Relaxed structures from a DFT study of these cases:
- tetrakis(tert-butoxo)hafnium adsorbed on a full inhibitor layer of ethanol (bound by EtOH → C2H5O* + ½ H2; 4.7 per nm²) on bare Cu(111)
- the reaction Hf(OtBu)4 → C16H35HfO4* + H* (by C-H scission; Hf(OtBu)4 = tetrakis(tert-butoxo)hafnium) at a full inhibitor layer of ethanol (bound by EtOH → C2H5O* + ½ H2; 4.7 per nm²) on bare Cu(111)
- the reaction Hf(OtBu)4 → Hf(OtBu)3* + OtBu* (Hf(OtBu)4 = tetrakis(tert-butoxo)hafnium) at a full inhibitor layer of ethanol (bound by EtOH → C2H5O* + ½ H2; 4.7 per nm²) on bare Cu(111)
- the reaction [C2H5O]* + Hf(OtBu)4 → OtBu* + [C2H5O]Hf(OtBu)3 (Hf(OtBu)4 = tetrakis(tert-butoxo)hafnium) at a full inhibitor layer of ethanol (bound by EtOH → C2H5O* + ½ H2; 4.7 per nm²) on bare Cu(111)
- tetrakis(tert-butoxo)hafnium adsorbed on a full inhibitor layer of ethanol (bound by EtOH → C2H5O* + ½ H2; 4.7 per nm²), less one molecule per cell, on bare Cu(111)
- the reaction [C2H5O]* + Hf(OtBu)4 → OtBu* + [C2H5O]Hf(OtBu)3 (Hf(OtBu)4 = tetrakis(tert-butoxo)hafnium) at a full inhibitor layer of ethanol (bound by EtOH → C2H5O* + ½ H2; 4.7 per nm²), less one molecule per cell, on bare Cu(111)
- the reaction Hf(OtBu)4 → Hf(OtBu)3* + OtBu* (Hf(OtBu)4 = tetrakis(tert-butoxo)hafnium) at a full inhibitor layer of ethanol (bound by EtOH → C2H5O* + ½ H2; 4.7 per nm²), less one molecule per cell, on bare Cu(111)
- the reaction Hf(OtBu)4 → C16H35HfO4* + H* (by C-H scission; Hf(OtBu)4 = tetrakis(tert-butoxo)hafnium) at a full inhibitor layer of ethanol (bound by EtOH → C2H5O* + ½ H2; 4.7 per nm²), less one molecule per cell, on bare Cu(111)

They can include metastable forms and reference structures, such as a clean host or a free molecule. Learned potentials proposed many of the starting structures, and made any amorphous part.

A slab (C14Cu108H35O7), relaxed in r2SCAN+rVV10 with the first 54 atoms held:
164
Lattice="13.0813 0 0 -6.5407 11.3288 0 0 0 25" pbc="T T F"
Cu 2.907 0 6
Cu 7.267 0 6
Cu 11.628 0 6
Cu 0.727 1.259 6
Cu 5.087 1.259 6
Cu 9.448 1.259 6
Cu -1.454 2.518 6
Cu 2.907 2.518 6
Cu 7.267 2.518 6
Cu 0.727 3.776 6
Cu 5.087 3.776 6
Cu 9.448 3.776 6
Cu -1.454 5.035 6
Cu 2.907 5.035 6
Cu 7.267 5.035 6
Cu -3.634 6.294 6
Cu 0.727 6.294 6
Cu 5.087 6.294 6
Cu -1.454 7.553 6
Cu 2.907 7.553 6
Cu 7.267 7.553 6
Cu -3.634 8.811 6
Cu 0.727 8.811 6
Cu 5.087 8.811 6
Cu -5.814 10.07 6
Cu -1.453 10.07 6
Cu 2.907 10.07 6
Cu 1.454 0 8.056
Cu 5.814 0 8.056
Cu 10.174 0 8.056
Cu -0.727 1.259 8.056
Cu 3.634 1.259 8.056
Cu 7.994 1.259 8.056
Cu 1.454 2.518 8.056
Cu 5.814 2.518 8.056
Cu 10.174 2.518 8.056
Cu -0.727 3.776 8.056
Cu 3.634 3.776 8.056
Cu 7.994 3.776 8.056
Cu -2.907 5.035 8.056
Cu 1.454 5.035 8.056
Cu 5.814 5.035 8.056
Cu -0.727 6.294 8.056
Cu 3.634 6.294 8.056
Cu 7.994 6.294 8.056
Cu -2.907 7.553 8.056
Cu 1.454 7.553 8.056
Cu 5.814 7.553 8.056
Cu -5.087 8.811 8.056
Cu -0.727 8.811 8.056
Cu 3.634 8.811 8.056
Cu -2.907 10.07 8.056
Cu 1.454 10.07 8.056
Cu 5.814 10.07 8.056
Cu 6.522 1.24 10.111
Cu 10.905 1.241 10.099
Cu 2.17 1.259 10.106
Cu -0.006 2.509 10.146
Cu 4.361 2.481 10.129
Cu 8.73 2.505 10.086
Cu 10.891 3.748 10.094
Cu 2.18 3.762 10.109
Cu 6.514 3.77 10.087
Cu 0 5.015 10.078
Cu 4.353 5.018 10.139
Cu 8.729 5.005 10.105
Cu -2.19 6.284 10.061
Cu 2.176 6.274 10.098
Cu 6.535 6.296 10.08
Cu -0.007 7.543 10.113
Cu 4.353 7.541 10.099
Cu 8.696 7.531 10.101
Cu -2.189 8.817 10.093
Cu 2.16 8.798 10.081
Cu 6.534 8.799 10.128
Cu -0.003 10.049 10.114
Cu -4.384 10.052 10.095
Cu 4.351 10.05 10.129
Cu -2.165 11.323 10.112
Cu 2.172 11.321 10.137
Cu 6.534 11.303 10.088
Cu 7.313 0.01 12.141
Cu 9.42 1.22 12.147
Cu 0.735 1.251 12.141
Cu -1.414 2.546 12.149
Cu 2.856 2.466 12.149
Cu 7.271 2.534 12.057
Cu 2.95 5.048 12.149
Cu 7.285 5.013 12.084
Cu -1.497 5.059 12.065
Cu 5.093 6.232 12.133
Cu 0.643 6.306 12.103
Cu 9.446 6.286 12.126
Cu -1.507 7.522 12.119
Cu 2.915 7.521 12.091
Cu -3.638 8.774 12.122
Cu -3.636 11.277 12.067
Cu 5.042 11.305 12.125
Cu 5.076 1.252 12.244
Cu 0.695 3.751 12.178
Cu 5.138 3.774 12.179
Cu 9.416 3.827 12.188
Cu 7.34 7.53 12.175
Cu 0.659 8.769 12.161
Cu 5.079 8.824 12.152
Cu -5.759 10.039 12.194
Cu -1.515 9.976 12.169
Cu 2.901 10.064 12.155
O 12.979 0.038 13.547
O 10.192 2.476 13.51
O 1.441 5.116 13.508
O 5.821 7.47 13.513
O 2.197 8.732 13.533
O -0.635 11.151 13.523
O 4.161 2.77 13.608
H 1.979 1.061 14.8
H 7.933 2.019 14.796
H 3.859 10.364 14.811
C -0.074 0.483 14.897
H -0.468 1.505 14.935
C 10.033 2.43 14.923
C 4.001 3.288 14.92
H -0.475 3.982 14.936
H 3.546 4.284 14.855
C 1.121 5.396 14.87
H 0.466 6.277 14.906
H 6.777 6.29 14.896
C 6.021 7.086 14.87
C 2.494 8.717 14.924
C -0.568 10.859 14.912
H 8.325 3.73 14.991
H -0.058 9.897 15.041
H -2.545 10.039 15.02
H 6.021 3.983 15.053
H 3.269 7.963 15.111
H 2.203 10.833 15.205
H 10.333 1.439 15.277
C 8.603 2.72 15.304
H 5.085 6.661 15.259
H 7.389 8.68 15.281
H 6.581 0.3 15.406
C 1.334 0.444 15.434
H 4.091 0.444 15.368
H 10.705 3.168 15.377
H 2.043 5.65 15.407
C 2.971 10.077 15.383
H -4.816 10.755 15.418
H 3.308 2.644 15.478
H 1.079 3.33 15.469
C 0.434 4.209 15.5
H 1.597 8.412 15.477
C -1.95 10.814 15.513
H 5.805 11.178 15.5
C 5.329 3.368 15.633
H 5.766 2.375 15.745
C 6.468 8.265 15.698
H 5.705 9.045 15.691
H 8.452 2.63 16.383
H 3.222 10.071 16.448
H 1.38 0.822 16.459
H 0.161 4.414 16.539
H 5.212 3.813 16.625
H -1.908 10.596 16.583
H 6.654 7.966 16.732

A slab (C30Cu108H71HfO11), relaxed in r2SCAN+rVV10 with the first 54 atoms held:
221
Lattice="13.0813 0 0 -6.5407 11.3288 0 0 0 32.5" pbc="T T F"
Cu 2.907 0 6
Cu 7.267 0 6
Cu 11.628 0 6
Cu 0.727 1.259 6
Cu 5.087 1.259 6
Cu 9.448 1.259 6
Cu -1.454 2.518 6
Cu 2.907 2.518 6
Cu 7.267 2.518 6
Cu 0.727 3.776 6
Cu 5.087 3.776 6
Cu 9.448 3.776 6
Cu -1.454 5.035 6
Cu 2.907 5.035 6
Cu 7.267 5.035 6
Cu -3.634 6.294 6
Cu 0.727 6.294 6
Cu 5.087 6.294 6
Cu -1.454 7.553 6
Cu 2.907 7.553 6
Cu 7.267 7.553 6
Cu -3.634 8.811 6
Cu 0.727 8.811 6
Cu 5.087 8.811 6
Cu -5.814 10.07 6
Cu -1.453 10.07 6
Cu 2.907 10.07 6
Cu 1.454 0 8.056
Cu 5.814 0 8.056
Cu 10.174 0 8.056
Cu -0.727 1.259 8.056
Cu 3.634 1.259 8.056
Cu 7.994 1.259 8.056
Cu 1.454 2.518 8.056
Cu 5.814 2.518 8.056
Cu 10.174 2.518 8.056
Cu -0.727 3.776 8.056
Cu 3.634 3.776 8.056
Cu 7.994 3.776 8.056
Cu -2.907 5.035 8.056
Cu 1.454 5.035 8.056
Cu 5.814 5.035 8.056
Cu -0.727 6.294 8.056
Cu 3.634 6.294 8.056
Cu 7.994 6.294 8.056
Cu -2.907 7.553 8.056
Cu 1.454 7.553 8.056
Cu 5.814 7.553 8.056
Cu -5.087 8.811 8.056
Cu -0.727 8.811 8.056
Cu 3.634 8.811 8.056
Cu -2.907 10.07 8.056
Cu 1.454 10.07 8.056
Cu 5.814 10.07 8.056
Cu 6.521 1.235 10.097
Cu 10.909 1.237 10.1
Cu 2.171 1.269 10.114
Cu 0 2.511 10.135
Cu 4.361 2.476 10.117
Cu 8.733 2.492 10.079
Cu 2.19 3.765 10.102
Cu 6.527 3.777 10.088
Cu 10.887 3.751 10.083
Cu 0.003 5.025 10.089
Cu 4.348 5.028 10.124
Cu 8.712 5.002 10.128
Cu -2.184 6.302 10.082
Cu 2.15 6.285 10.119
Cu 6.533 6.279 10.091
Cu 4.336 7.523 10.095
Cu 8.693 7.532 10.056
Cu -2.177 8.795 10.127
Cu 2.151 8.796 10.088
Cu 6.552 8.801 10.106
Cu -0.011 10.037 10.11
Cu -4.378 10.055 10.09
Cu 4.337 10.067 10.1
Cu -2.168 11.316 10.117
Cu 2.171 11.313 10.137
Cu 6.532 11.318 10.09
Cu -0.041 7.535 10.162
Cu 7.289 2.517 12.041
Cu -1.485 5.021 12.04
Cu 5.083 8.794 12.049
Cu 7.328 0.003 12.122
Cu 9.437 1.205 12.146
Cu -1.393 2.518 12.119
Cu 5.12 3.768 12.098
Cu 2.952 5.049 12.139
Cu 9.421 6.274 12.074
Cu 2.924 7.532 12.127
Cu 7.265 7.572 12.136
Cu -3.681 8.804 12.102
Cu 0.661 8.779 12.147
Cu -3.642 11.289 12.066
Cu 5.052 11.274 12.142
Cu 0.761 1.26 12.166
Cu 5.094 1.256 12.244
Cu 2.89 2.479 12.171
Cu 0.712 3.74 12.15
Cu 9.424 3.805 12.184
Cu 7.28 4.983 12.17
Cu 0.626 6.307 12.173
Cu 5.058 6.3 12.17
Cu -1.515 10.011 12.169
Cu 2.92 10.049 12.177
Cu 7.277 10.039 12.177
Cu -1.527 7.507 12.455
H -3.209 7.528 13.045
O 10.268 2.446 13.494
O 1.49 5.022 13.507
O 6.555 6.297 13.544
O -0.578 11.165 13.527
O 13.048 0.035 13.561
O 4.302 2.785 13.618
O 2.161 8.726 13.559
H 0.145 7.178 14.439
C -0.874 7.558 14.355
H -2.91 5.425 14.466
H -0.809 8.626 14.573
H 6.59 3.691 14.663
H -1.242 4.908 14.725
H 2.231 0.632 14.813
H 4.221 4.478 14.782
H 7.151 8.568 14.816
C 10.385 2.17 14.884
H 1.817 2.78 14.885
C 4.473 3.413 14.881
C 1.485 4.903 14.929
C 6.65 6.485 14.948
C 2.459 8.628 14.95
H 4.016 10.103 14.876
C -0.355 11.068 14.924
C 0.164 0.088 14.969
H 10.685 1.124 15.006
H 0.126 3.249 15.006
H -3.577 7.871 15.044
H 5.423 8.247 15.002
H -4.58 10.228 14.981
H 8.292 1.861 15.086
H 3.133 7.774 15.112
H 0.129 10.111 15.146
H 6.892 0.52 15.224
C -2.075 5.458 15.172
H -0.172 1.062 15.337
H 11.181 2.796 15.302
C 1.135 3.496 15.347
H 2.462 5.202 15.318
H 0.758 5.609 15.34
H 7.644 6.152 15.279
C 6.421 7.93 15.32
H -2.343 10.42 15.343
H 2.423 10.753 15.271
C -4.924 11.209 15.316
C 5.886 3.27 15.388
H 5.907 5.85 15.44
C 3.096 9.909 15.438
H 6.081 10.649 15.444
H 4.42 0.832 15.463
H 6.134 2.223 15.537
H 8.809 3.486 15.537
C -1.684 6.895 15.477
H 1.538 8.411 15.504
C 9.078 2.429 15.585
H 3.771 2.976 15.602
C -1.656 11.198 15.672
C -2.916 7.689 15.893
H -2.379 4.953 16.093
H 6.016 3.789 16.341
H -2.615 8.643 16.324
H 1.168 3.385 16.435
H 6.51 8.078 16.401
H -4.758 11.289 16.395
H 3.336 9.858 16.504
H 9.121 2.119 16.633
O -0.824 6.869 16.63
H -3.472 7.133 16.655
H -1.505 11.103 16.751
H 4.198 5.649 16.889
H -1.201 2.19 17.367
H 4.1 7.996 17.675
H 3.492 4.337 17.847
C 4.025 5.289 17.905
O 1.965 6.481 17.998
H 10.163 3.875 18.161
Hf 0.044 6.244 18.215
H 0.199 1.811 18.38
C -0.864 2.062 18.397
H 4.993 5.121 18.383
O -0.365 4.387 18.55
H -1.4 9.467 18.544
C 3.199 6.313 18.676
C 3.914 7.66 18.697
H 11.669 1.229 18.841
H -2.807 8.551 19.095
C -1.09 3.349 19.185
C 10.511 3.726 19.185
H 4.872 7.589 19.219
H 3.296 8.406 19.202
C -1.975 9.175 19.426
H 9.903 2.945 19.647
H 10.363 4.654 19.742
O -0.568 7.268 19.723
H -2.378 10.076 19.894
H 0.68 9.572 19.976
H 2.393 4.87 20.067
C 2.926 5.824 20.097
C -1.085 8.402 20.394
H 0.489 2.957 20.604
C -0.573 3.21 20.613
H 2.308 6.55 20.631
H 3.853 5.682 20.656
C 0.094 9.261 20.844
H -0.7 4.154 21.148
H -1.111 2.427 21.153
H -2.712 7.281 21.261
H -0.249 10.154 21.371
H 0.741 8.69 21.511
C -1.886 7.912 21.595
H -2.297 8.75 22.16
H -1.248 7.324 22.256

A slab (C30Cu108H71HfO11), relaxed in r2SCAN+rVV10 with the first 54 atoms held:
221
Lattice="13.0813 0 0 -6.5407 11.3288 0 0 0 32.5" pbc="T T F"
Cu 2.907 0 6
Cu 7.267 0 6
Cu 11.628 0 6
Cu 0.727 1.259 6
Cu 5.087 1.259 6
Cu 9.448 1.259 6
Cu -1.454 2.518 6
Cu 2.907 2.518 6
Cu 7.267 2.518 6
Cu 0.727 3.776 6
Cu 5.087 3.776 6
Cu 9.448 3.776 6
Cu -1.454 5.035 6
Cu 2.907 5.035 6
Cu 7.267 5.035 6
Cu -3.634 6.294 6
Cu 0.727 6.294 6
Cu 5.087 6.294 6
Cu -1.454 7.553 6
Cu 2.907 7.553 6
Cu 7.267 7.553 6
Cu -3.634 8.811 6
Cu 0.727 8.811 6
Cu 5.087 8.811 6
Cu -5.814 10.07 6
Cu -1.453 10.07 6
Cu 2.907 10.07 6
Cu 1.454 0 8.056
Cu 5.814 0 8.056
Cu 10.174 0 8.056
Cu -0.727 1.259 8.056
Cu 3.634 1.259 8.056
Cu 7.994 1.259 8.056
Cu 1.454 2.518 8.056
Cu 5.814 2.518 8.056
Cu 10.174 2.518 8.056
Cu -0.727 3.776 8.056
Cu 3.634 3.776 8.056
Cu 7.994 3.776 8.056
Cu -2.907 5.035 8.056
Cu 1.454 5.035 8.056
Cu 5.814 5.035 8.056
Cu -0.727 6.294 8.056
Cu 3.634 6.294 8.056
Cu 7.994 6.294 8.056
Cu -2.907 7.553 8.056
Cu 1.454 7.553 8.056
Cu 5.814 7.553 8.056
Cu -5.087 8.811 8.056
Cu -0.727 8.811 8.056
Cu 3.634 8.811 8.056
Cu -2.907 10.07 8.056
Cu 1.454 10.07 8.056
Cu 5.814 10.07 8.056
Cu 6.523 1.238 10.098
Cu 10.914 1.241 10.094
Cu 2.167 1.27 10.118
Cu -0.002 2.509 10.136
Cu 4.362 2.482 10.119
Cu 8.73 2.494 10.075
Cu 2.187 3.766 10.108
Cu 6.524 3.787 10.099
Cu 10.888 3.75 10.086
Cu 0 5.023 10.083
Cu 4.348 5.026 10.128
Cu 8.703 4.997 10.124
Cu -2.186 6.303 10.077
Cu 2.16 6.28 10.114
Cu 6.544 6.298 10.116
Cu -0.029 7.537 10.135
Cu 4.339 7.521 10.093
Cu 8.703 7.533 10.077
Cu -2.196 8.796 10.14
Cu 2.16 8.795 10.085
Cu 6.546 8.798 10.098
Cu -0.01 10.041 10.101
Cu -4.374 10.065 10.075
Cu 4.338 10.068 10.101
Cu -2.168 11.314 10.11
Cu 2.174 11.312 10.136
Cu 6.544 11.301 10.111
Cu 7.283 2.525 12.042
Cu -1.488 5.031 12.041
Cu 5.077 8.791 12.045
Cu 7.335 0.008 12.125
Cu 9.439 1.205 12.128
Cu -1.396 2.521 12.132
Cu 5.123 3.769 12.121
Cu 0.647 6.3 12.133
Cu 9.44 6.268 12.062
Cu 2.927 7.526 12.133
Cu -3.663 8.799 12.137
Cu 0.672 8.787 12.118
Cu -3.637 11.308 12.059
Cu 5.045 11.266 12.131
Cu 0.763 1.261 12.174
Cu 5.093 1.255 12.219
Cu 2.882 2.486 12.173
Cu 0.705 3.742 12.151
Cu 9.418 3.8 12.174
Cu 7.284 5 12.193
Cu 2.948 5.05 12.158
Cu 5.062 6.306 12.155
Cu 7.292 7.57 12.212
Cu -5.802 10.048 12.225
Cu -1.518 10.002 12.157
Cu 2.918 10.047 12.188
Cu -1.545 7.508 12.298
H -5.033 8.824 13.123
O 10.234 2.451 13.489
O 1.434 5.048 13.514
O 2.101 8.702 13.546
O -0.6 11.181 13.506
O 12.96 0.121 13.569
O 4.24 2.811 13.621
O 6.464 6.28 13.584
C -1.224 7.624 14.264
H 9.911 5.414 14.383
H -0.196 7.258 14.356
H -1.175 8.691 14.49
H -1.493 4.964 14.706
H 8.043 1.931 14.774
H 3.964 4.472 14.799
H -3.953 7.768 14.846
H 5.125 8.248 14.773
C 10.156 2.177 14.882
C 4.253 3.418 14.904
H 6.365 3.748 14.876
C 1.296 5.009 14.934
C -0.579 11.093 14.922
C -0.083 0.171 14.987
H 10.412 1.125 15.045
H 1.529 2.871 15.047
H -0.142 3.412 14.982
C 6.329 6.484 14.983
C 2.227 8.64 14.964
H 6.841 8.582 15.039
H -2.61 10.461 15.015
H 1.986 0.697 15.064
H 4.153 0.871 15.145
C -2.356 5.498 15.113
H 3.759 10.137 15.092
H 0.572 5.769 15.245
H 2.899 7.811 15.227
H -0.143 10.13 15.213
H -4.854 10.293 15.194
H 2.115 10.773 15.179
H 6.621 0.543 15.319
H -0.448 1.149 15.318
H 8.545 3.533 15.319
H 5.523 5.843 15.349
C 6.018 7.925 15.32
C 8.77 2.467 15.392
H 10.899 2.787 15.406
C 0.843 3.644 15.396
H 2.247 5.282 15.396
C -2.026 6.955 15.382
H 1.25 8.406 15.405
H 5.777 10.738 15.388
H 3.503 2.935 15.544
C 5.616 3.317 15.544
H 7.256 6.164 15.477
C 2.76 9.95 15.494
C -1.98 11.238 15.451
C -5.222 11.277 15.493
H 5.879 2.279 15.732
C -3.302 7.71 15.723
H -2.672 5.01 16.039
H -3.065 8.722 16.052
H 8.648 2.15 16.432
H 5.828 8.038 16.392
H 0.782 3.602 16.489
H 5.643 3.854 16.495
H -3.837 7.2 16.529
H -2.022 11.159 16.54
H 1.364 0.022 16.584
O -1.192 6.99 16.555
H 2.811 9.948 16.587
H 3.909 5.886 16.874
H -0.242 9.775 17.52
H -1.339 2.753 17.6
H 3.205 4.514 17.747
H 3.679 8.209 17.759
H 10.22 3.604 17.909
C 3.705 5.478 17.866
O 1.604 6.605 17.938
Hf -0.325 6.631 18.222
H -2.649 9.436 18.273
C 11.002 2.995 18.366
H 4.658 5.316 18.375
C -0.007 10.149 18.521
H -0.137 11.234 18.521
C 2.822 6.442 18.649
H 10.555 2.064 18.723
H 1.041 9.925 18.734
C 3.501 7.804 18.756
O -0.89 4.963 18.987
H 4.458 7.726 19.277
H 2.863 8.5 19.306
C -2.377 9.784 19.271
H -2.572 10.858 19.332
H 0.469 2.723 19.356
C -1.423 3.763 19.51
O -0.725 8.067 19.457
C -0.91 9.472 19.553
H 2.025 4.916 19.955
C 2.522 5.885 20.039
H -3.014 9.276 19.998
C -0.282 2.95 20.116
H 9.825 4.715 20.136
H -0.652 2.009 20.527
C 10.629 4.122 20.576
H 3.437 5.755 20.622
H 1.864 6.568 20.585
H 0.195 3.514 20.92
H 10.196 3.224 21.021
C -0.528 9.901 20.965
H -0.653 10.977 21.095
H 0.514 9.645 21.166
H -1.984 4.712 21.366
H -1.155 9.386 21.695

A slab (C14Cu108H35O7), relaxed in r2SCAN+rVV10 with the first 54 atoms held:
164
Lattice="13.0813 0 0 -6.5407 11.3288 0 0 0 25" pbc="T T F"
Cu 2.907 0 6
Cu 7.267 0 6
Cu 11.628 0 6
Cu 0.727 1.259 6
Cu 5.087 1.259 6
Cu 9.448 1.259 6
Cu -1.454 2.518 6
Cu 2.907 2.518 6
Cu 7.267 2.518 6
Cu 0.727 3.776 6
Cu 5.087 3.776 6
Cu 9.448 3.776 6
Cu -1.454 5.035 6
Cu 2.907 5.035 6
Cu 7.267 5.035 6
Cu -3.634 6.294 6
Cu 0.727 6.294 6
Cu 5.087 6.294 6
Cu -1.454 7.553 6
Cu 2.907 7.553 6
Cu 7.267 7.553 6
Cu -3.634 8.811 6
Cu 0.727 8.811 6
Cu 5.087 8.811 6
Cu -5.814 10.07 6
Cu -1.453 10.07 6
Cu 2.907 10.07 6
Cu 1.454 0 8.056
Cu 5.814 0 8.056
Cu 10.174 0 8.056
Cu -0.727 1.259 8.056
Cu 3.634 1.259 8.056
Cu 7.994 1.259 8.056
Cu 1.454 2.518 8.056
Cu 5.814 2.518 8.056
Cu 10.174 2.518 8.056
Cu -0.727 3.776 8.056
Cu 3.634 3.776 8.056
Cu 7.994 3.776 8.056
Cu -2.907 5.035 8.056
Cu 1.454 5.035 8.056
Cu 5.814 5.035 8.056
Cu -0.727 6.294 8.056
Cu 3.634 6.294 8.056
Cu 7.994 6.294 8.056
Cu -2.907 7.553 8.056
Cu 1.454 7.553 8.056
Cu 5.814 7.553 8.056
Cu -5.087 8.811 8.056
Cu -0.727 8.811 8.056
Cu 3.634 8.811 8.056
Cu -2.907 10.07 8.056
Cu 1.454 10.07 8.056
Cu 5.814 10.07 8.056
Cu 6.522 1.24 10.107
Cu 10.907 1.243 10.104
Cu 2.167 1.262 10.11
Cu -0.004 2.509 10.145
Cu 4.365 2.488 10.124
Cu 8.732 2.501 10.083
Cu 10.891 3.748 10.091
Cu 2.184 3.769 10.108
Cu 6.525 3.786 10.11
Cu 0 5.016 10.079
Cu 4.352 5.023 10.136
Cu 8.707 5.003 10.139
Cu -2.195 6.282 10.058
Cu 2.169 6.278 10.103
Cu 6.538 6.284 10.096
Cu -0.009 7.54 10.114
Cu 4.346 7.523 10.092
Cu 8.703 7.531 10.088
Cu -2.189 8.818 10.092
Cu 2.16 8.8 10.084
Cu 6.555 8.796 10.106
Cu -0.005 10.046 10.111
Cu -4.379 10.059 10.091
Cu 4.337 10.068 10.096
Cu -2.167 11.326 10.116
Cu 2.167 11.319 10.143
Cu 6.533 11.308 10.09
Cu 5.098 8.794 12.044
Cu 7.311 0.002 12.141
Cu 9.425 1.207 12.147
Cu -1.407 2.535 12.147
Cu 2.856 2.473 12.143
Cu 7.277 2.522 12.052
Cu -1.493 5.055 12.064
Cu -3.616 6.293 12.111
Cu 0.646 6.304 12.113
Cu -1.508 7.524 12.114
Cu 2.936 7.538 12.112
Cu -3.643 8.782 12.114
Cu -3.644 11.28 12.071
Cu 5.04 11.278 12.128
Cu 0.74 1.252 12.157
Cu 5.073 1.251 12.245
Cu 0.698 3.749 12.164
Cu 5.118 3.778 12.152
Cu 9.431 3.814 12.188
Cu 7.29 4.996 12.196
Cu 2.952 5.065 12.155
Cu 5.072 6.307 12.166
Cu 7.314 7.567 12.162
Cu 0.656 8.761 12.156
Cu -5.779 10.025 12.192
Cu -1.518 9.978 12.167
Cu 2.914 10.051 12.168
O 12.995 0.028 13.539
O 10.204 2.453 13.509
O 1.436 5.091 13.509
O 2.149 8.735 13.545
O -0.632 11.139 13.525
O 4.182 2.766 13.593
O 6.536 6.33 13.562
H 7.934 1.998 14.777
H -0.469 3.827 14.839
H 5.447 8.418 14.798
C -0.037 0.259 14.939
H 1.986 0.945 14.865
C 10.043 2.354 14.919
C 4.029 3.227 14.925
H 3.654 4.259 14.904
C 1.091 5.285 14.879
C 2.434 8.618 14.933
H 7.205 8.573 14.899
H 3.877 10.203 14.921
C -0.524 10.797 14.9
H 8.37 3.693 15.02
H 0.413 6.145 14.954
C 6.489 6.546 14.964
H 0.009 9.843 14.98
H -2.473 9.918 15.029
H -0.485 1.237 15.149
H 6.094 3.748 15.142
H 3.166 7.811 15.079
H 10.314 1.34 15.233
H -4.716 10.56 15.249
C 8.619 2.668 15.306
C 6.345 8.018 15.282
H 2.246 10.722 15.348
C 1.39 0.217 15.424
H 6.621 0.232 15.407
H 4.119 0.311 15.437
H 3.273 2.614 15.433
H 10.733 3.054 15.404
H 1.092 3.186 15.364
C 0.424 4.047 15.432
H 1.999 5.529 15.445
H 5.644 5.983 15.379
H 7.41 6.148 15.411
H 5.903 10.825 15.449
H 1.52 8.326 15.464
C 2.977 9.921 15.475
C -1.889 10.693 15.534
H 5.694 2.134 15.739
C 5.34 3.162 15.671
H 8.46 2.553 16.382
H 6.265 8.185 16.36
H 1.46 0.448 16.491
H 0.129 4.186 16.476
H 3.228 9.835 16.536
H -1.81 10.44 16.595
H 5.233 3.562 16.683
